Relaxed surfaces of Ba2MgSn6 (P-3m1)

Miller indices refer to the conventional cell with roughly a = 7.1 Å, c = 6.4 Å. A slab's termination, or an adsorbate's site, needn't be the most stable one. Unless it was free, the lattice is the bulk crystal's, which may come from another functional.

A (20-21) slab with H added as an adsorbate (6 Ba, 1 H, 3 Mg and 18 Sn atoms), relaxed in RPBE with the first 16 atoms held:
28
Lattice="7.1743 0 0 -3.5872 14.3763 0 0 0 22.3712" pbc="T T F"
Ba 0 8.57 6.771
Sn 0 4.817 7.025
Sn -1.819 11.749 7.079
Sn 1.819 11.749 7.079
Sn 1.636 2.381 7.185
Sn 5.538 2.381 7.185
Sn 3.587 9.338 7.215
Mg 3.587 14.139 7.552
Ba 3.587 5.635 7.66
Ba 3.587 0.084 9.313
Sn 0 10.815 9.538
Sn -1.974 8.259 9.792
Sn 1.974 8.259 9.792
Mg 0 5.846 9.936
Sn 1.974 3.432 10.079
Sn 5.2 3.432 10.079
Sn -0.074 1.044 10.219
Ba 3.635 11.689 10.522
H -1.58 13.51 11.363
Ba 3.615 5.979 12.202
Mg 0.212 11.67 12.412
Sn 3.625 2.309 12.657
Sn 1.991 9.219 12.716
Sn -1.82 9.282 12.681
Sn 1.826 14.268 12.735
Sn 0.03 6.944 12.815
Ba 0.058 3.045 13.078
Sn -1.416 14.106 13.177

A (20-21) slab with H added as an adsorbate (6 Ba, 1 H, 3 Mg and 18 Sn atoms), relaxed in RPBE with the first 16 atoms held:
28
Lattice="7.1743 0 0 -3.5872 14.3763 0 0 0 22.3712" pbc="T T F"
Ba 0 8.57 6.771
Sn 0 4.817 7.025
Sn -1.819 11.749 7.079
Sn 1.819 11.749 7.079
Sn 1.636 2.381 7.185
Sn 5.538 2.381 7.185
Sn 3.587 9.338 7.215
Mg 3.587 14.139 7.552
Ba 3.587 5.635 7.66
Ba 3.587 0.084 9.313
Sn 0 10.815 9.538
Sn -1.974 8.259 9.792
Sn 1.974 8.259 9.792
Mg 0 5.846 9.936
Sn 1.974 3.432 10.079
Sn 5.2 3.432 10.079
Sn 0.071 1.02 10.23
Ba 3.533 11.632 10.584
Ba 3.582 6.031 12.208
Mg -0.17 11.863 12.321
Sn 3.57 2.303 12.679
Sn -1.696 9.237 12.706
Sn 1.57 9.289 12.689
Sn -1.937 14.332 12.739
Sn -0.007 6.818 12.874
Sn 1.626 14.178 12.868
Ba -0.049 3.1 13.081
H 1.463 14.01 14.638

A (20-21) slab (6 Ba, 3 Mg and 18 Sn atoms), relaxed in RPBE with the first 16 atoms held:
27
Lattice="7.1743 0 0 -3.5872 14.3763 0 0 0 22.3712" pbc="T T F"
Ba 0 8.57 6.771
Sn 0 4.817 7.025
Sn -1.819 11.749 7.079
Sn 1.819 11.749 7.079
Sn 1.636 2.381 7.185
Sn 5.538 2.381 7.185
Sn 3.587 9.338 7.215
Mg 3.587 14.139 7.552
Ba 3.587 5.635 7.66
Ba 3.587 0.084 9.313
Sn 0 10.815 9.538
Sn -1.974 8.259 9.792
Sn 1.974 8.259 9.792
Mg 0 5.846 9.936
Sn 1.974 3.432 10.079
Sn 5.2 3.432 10.079
Sn -0.003 0.844 10.342
Ba 3.583 11.58 10.56
Ba 3.591 6.041 12.194
Mg -0.006 11.947 12.322
Sn 3.582 2.328 12.663
Sn -1.609 9.287 12.681
Sn 1.602 9.294 12.689
Sn -1.804 14.31 12.792
Sn 1.793 14.307 12.779
Sn 0.003 6.831 12.866
Ba -0.008 3.102 13.11

A (10-10) slab with H added as an adsorbate (4 Ba, 1 H, 2 Mg and 12 Sn atoms), relaxed in RPBE with the first 11 atoms held:
19
Lattice="6.4822 0 0 0 7.1743 0 0 0 26.4903" pbc="T T F"
Sn 2.197 0 6.834
Ba 1.054 3.587 6.993
Sn 4.269 1.927 7.766
Sn 4.269 5.247 7.766
Mg 6.391 0 8.944
Sn 2.182 1.892 9.983
Sn 2.182 5.283 9.983
Ba 5.44 3.587 10.998
Sn 4.285 0 11.206
Sn 2.197 3.587 12.784
Ba 1.042 0 12.993
Sn 4.275 1.713 13.935
Sn 4.268 5.455 14.001
Mg 0.053 3.424 15.017
Sn 2.093 5.419 16.132
Sn 1.902 1.429 16.504
Sn 4.114 3.412 17.014
Ba 5.285 7.077 17.076
H 0.964 1.108 18.122

A (10-10) slab with H added as an adsorbate (4 Ba, 1 H, 2 Mg and 12 Sn atoms), relaxed in RPBE with the first 11 atoms held:
19
Lattice="6.4822 0 0 0 7.1743 0 0 0 26.4903" pbc="T T F"
Sn 2.197 0 6.834
Ba 1.054 3.587 6.993
Sn 4.269 1.927 7.766
Sn 4.269 5.247 7.766
Mg 6.391 0 8.944
Sn 2.182 1.892 9.983
Sn 2.182 5.283 9.983
Ba 5.44 3.587 10.998
Sn 4.285 0 11.206
Sn 2.197 3.587 12.784
Ba 1.042 0 12.993
Sn 4.299 5.521 13.936
Sn 4.327 1.694 13.981
Mg 6.439 3.623 15.084
Sn 2.339 2.006 16.23
Sn 2.286 5.277 16.181
H 5.543 4.122 16.904
Ba 5.432 7.04 16.972
Sn 4.066 3.698 18.081

A (10-10) slab with H added as an adsorbate (4 Ba, 1 H, 2 Mg and 12 Sn atoms), relaxed in RPBE with the first 11 atoms held:
19
Lattice="6.4822 0 0 0 7.1743 0 0 0 26.4903" pbc="T T F"
Sn 2.197 0 6.834
Ba 1.054 3.587 6.993
Sn 4.269 1.927 7.766
Sn 4.269 5.247 7.766
Mg 6.391 0 8.944
Sn 2.182 1.892 9.983
Sn 2.182 5.283 9.983
Ba 5.44 3.587 10.998
Sn 4.285 0 11.206
Sn 2.197 3.587 12.784
Ba 1.042 0 12.993
Sn 4.336 1.715 13.927
Sn 4.336 5.459 13.927
Mg 0.058 3.587 15.186
Sn 2.307 1.703 16.184
Sn 2.307 5.471 16.184
Ba 5.493 0 16.934
Sn 4.276 3.587 17.459
H 3.827 3.587 19.198

A (10-10) slab (4 Ba, 2 Mg and 12 Sn atoms), relaxed in RPBE with the first 11 atoms held:
18
Lattice="6.4822 0 0 0 7.1743 0 0 0 26.4903" pbc="T T F"
Sn 2.197 0 6.834
Ba 1.054 3.587 6.993
Sn 4.269 1.927 7.766
Sn 4.269 5.247 7.766
Mg 6.391 0 8.944
Sn 2.182 1.892 9.983
Sn 2.182 5.283 9.983
Ba 5.44 3.587 10.998
Sn 4.285 0 11.206
Sn 2.197 3.587 12.784
Ba 1.042 0 12.993
Sn 4.284 1.722 14.023
Sn 4.281 5.48 14.004
Mg 0.099 3.597 15.058
Sn 2.212 1.649 16.244
Sn 2.222 5.521 16.249
Ba 5.454 7.173 17.006
Sn 4.29 3.574 17.157

A (20-21) slab with OH added as an adsorbate (6 Ba, 1 H, 3 Mg, 1 O and 18 Sn atoms), relaxed in RPBE with the first 16 atoms held:
29
Lattice="7.1743 0 0 -3.5872 14.3763 0 0 0 22.3712" pbc="T T F"
Ba 0 8.57 6.771
Sn 0 4.817 7.025
Sn -1.819 11.749 7.079
Sn 1.819 11.749 7.079
Sn 1.636 2.381 7.185
Sn 5.538 2.381 7.185
Sn 3.587 9.338 7.215
Mg 3.587 14.139 7.552
Ba 3.587 5.635 7.66
Ba 3.587 0.084 9.313
Sn 0 10.815 9.538
Sn -1.974 8.259 9.792
Sn 1.974 8.259 9.792
Mg 0 5.846 9.936
Sn 1.974 3.432 10.079
Sn 5.2 3.432 10.079
Sn 0.039 0.911 10.297
Ba 3.551 11.659 10.501
Mg 0.007 12.005 12.3
Ba 3.379 5.966 12.527
Sn 3.76 2.255 12.634
Sn -1.749 9.494 12.583
Sn -0.25 7.02 12.69
Sn 1.533 9.353 12.656
Sn 1.927 14.28 12.712
Sn -1.783 14.36 12.724
Ba 0.209 3.272 13.312
O 1.849 4.936 14.307
H 1.565 5.542 15.01

A (10-10) slab with OH added as an adsorbate (4 Ba, 1 H, 2 Mg, 1 O and 12 Sn atoms), relaxed in RPBE with the first 11 atoms held:
20
Lattice="6.4822 0 0 0 7.1743 0 0 0 26.4903" pbc="T T F"
Sn 2.197 0 6.834
Ba 1.054 3.587 6.993
Sn 4.269 1.927 7.766
Sn 4.269 5.247 7.766
Mg 6.391 0 8.944
Sn 2.182 1.892 9.983
Sn 2.182 5.283 9.983
Ba 5.44 3.587 10.998
Sn 4.285 0 11.206
Sn 2.197 3.587 12.784
Ba 1.042 0 12.993
Sn 4.284 1.734 13.994
Sn 4.304 5.454 13.985
Mg 0.083 3.483 15.013
Sn 2.166 5.44 16.108
Sn 2.032 1.484 16.391
Sn 4.183 3.466 17.025
Ba 5.389 7.1 17.237
O 0.8 1.022 18.403
H 0.911 1.79 18.986

A (10-10) slab with OH added as an adsorbate (4 Ba, 1 H, 2 Mg, 1 O and 12 Sn atoms), relaxed in RPBE with the first 11 atoms held:
20
Lattice="6.4822 0 0 0 7.1743 0 0 0 26.4903" pbc="T T F"
Sn 2.197 0 6.834
Ba 1.054 3.587 6.993
Sn 4.269 1.927 7.766
Sn 4.269 5.247 7.766
Mg 6.391 0 8.944
Sn 2.182 1.892 9.983
Sn 2.182 5.283 9.983
Ba 5.44 3.587 10.998
Sn 4.285 0 11.206
Sn 2.197 3.587 12.784
Ba 1.042 0 12.993
Sn 4.328 1.708 13.903
Sn 4.322 5.448 14.001
Mg 0.013 3.565 15.26
Sn 2.277 1.624 16.09
Sn 2.272 5.547 16.21
Ba 5.474 0.256 16.985
O 5.668 3.098 17.136
H 6.317 3.377 17.808
Sn 3.55 3.527 18.062

A (10-10) slab with OH added as an adsorbate (4 Ba, 1 H, 2 Mg, 1 O and 12 Sn atoms), relaxed in RPBE with the first 11 atoms held:
20
Lattice="6.4822 0 0 0 7.1743 0 0 0 26.4903" pbc="T T F"
Sn 2.197 0 6.834
Ba 1.054 3.587 6.993
Sn 4.269 1.927 7.766
Sn 4.269 5.247 7.766
Mg 6.391 0 8.944
Sn 2.182 1.892 9.983
Sn 2.182 5.283 9.983
Ba 5.44 3.587 10.998
Sn 4.285 0 11.206
Sn 2.197 3.587 12.784
Ba 1.042 0 12.993
Sn 4.326 1.721 13.946
Sn 4.326 5.453 13.946
Mg 0.038 3.587 15.239
Sn 2.282 1.617 16.155
Sn 2.282 5.557 16.155
Ba 5.459 0 16.937
O 5.665 3.587 17.114
H 6.333 3.587 17.821
Sn 3.576 3.587 18.061

A (20-21) slab with N added as an adsorbate (6 Ba, 3 Mg, 1 N and 18 Sn atoms), relaxed in RPBE with the first 16 atoms held:
28
Lattice="7.1743 0 0 -3.5872 14.3763 0 0 0 22.3712" pbc="T T F"
Ba 0 8.57 6.771
Sn 0 4.817 7.025
Sn -1.819 11.749 7.079
Sn 1.819 11.749 7.079
Sn 1.636 2.381 7.185
Sn 5.538 2.381 7.185
Sn 3.587 9.338 7.215
Mg 3.587 14.139 7.552
Ba 3.587 5.635 7.66
Ba 3.587 0.084 9.313
Sn 0 10.815 9.538
Sn -1.974 8.259 9.792
Sn 1.974 8.259 9.792
Mg 0 5.846 9.936
Sn 1.974 3.432 10.079
Sn 5.2 3.432 10.079
Sn -0.038 1.08 10.235
Ba 3.715 11.741 10.617
N -1.552 13.231 11.511
Ba 3.647 6.098 12.237
Mg 0.031 12.123 12.162
Sn 1.622 9.395 12.636
Sn 5.536 0.113 12.709
Sn 3.686 2.464 12.691
Sn -1.556 9.334 12.669
Sn 0.063 6.909 12.85
Sn 1.614 0.068 13.114
Ba 0.078 3.315 13.111

A (20-21) slab with N added as an adsorbate (6 Ba, 3 Mg, 1 N and 18 Sn atoms), relaxed in RPBE with the first 16 atoms held:
28
Lattice="7.1743 0 0 -3.5872 14.3763 0 0 0 22.3712" pbc="T T F"
Ba 0 8.57 6.771
Sn 0 4.817 7.025
Sn -1.819 11.749 7.079
Sn 1.819 11.749 7.079
Sn 1.636 2.381 7.185
Sn 5.538 2.381 7.185
Sn 3.587 9.338 7.215
Mg 3.587 14.139 7.552
Ba 3.587 5.635 7.66
Ba 3.587 0.084 9.313
Sn 0 10.815 9.538
Sn -1.974 8.259 9.792
Sn 1.974 8.259 9.792
Mg 0 5.846 9.936
Sn 1.974 3.432 10.079
Sn 5.2 3.432 10.079
Sn -0.004 0.933 10.316
Ba 3.581 11.605 10.439
N -0.003 13.559 12.057
Ba 3.587 6.153 12.201
Mg -0.01 11.568 12.342
Sn -1.942 9.314 12.711
Sn 1.929 9.315 12.712
Sn 5.294 0.245 12.781
Sn 1.879 0.252 12.781
Sn -0.005 7.062 12.779
Sn 3.589 2.773 12.862
Ba 0.002 3.331 13.085

A (10-10) slab with N added as an adsorbate (4 Ba, 2 Mg, 1 N and 12 Sn atoms), relaxed in RPBE with the first 11 atoms held:
19
Lattice="6.4822 0 0 0 7.1743 0 0 0 26.4903" pbc="T T F"
Sn 2.197 0 6.834
Ba 1.054 3.587 6.993
Sn 4.269 1.927 7.766
Sn 4.269 5.247 7.766
Mg 6.391 0 8.944
Sn 2.182 1.892 9.983
Sn 2.182 5.283 9.983
Ba 5.44 3.587 10.998
Sn 4.285 0 11.206
Sn 2.197 3.587 12.784
Ba 1.042 0 12.993
Sn 4.27 1.66 13.82
Sn 4.386 5.121 14.154
Mg 0.217 3.007 15.097
N 0.722 1.08 15.512
Sn 2.642 0.944 16.261
Sn 2.289 5.024 16.288
Ba 5.793 6.935 17.05
Sn 4.41 3.315 17.15

A (10-10) slab with N added as an adsorbate (4 Ba, 2 Mg, 1 N and 12 Sn atoms), relaxed in RPBE with the first 11 atoms held:
19
Lattice="6.4822 0 0 0 7.1743 0 0 0 26.4903" pbc="T T F"
Sn 2.197 0 6.834
Ba 1.054 3.587 6.993
Sn 4.269 1.927 7.766
Sn 4.269 5.247 7.766
Mg 6.391 0 8.944
Sn 2.182 1.892 9.983
Sn 2.182 5.283 9.983
Ba 5.44 3.587 10.998
Sn 4.285 0 11.206
Sn 2.197 3.587 12.784
Ba 1.042 0 12.993
Sn 4.24 1.693 14.036
Sn 4.24 5.481 14.036
Mg 0.041 3.587 14.972
Sn 2.108 1.714 16.336
Sn 2.108 5.461 16.336
Sn 4.315 3.587 17.057
Ba 5.126 0 17.335
N 2.628 0 17.451
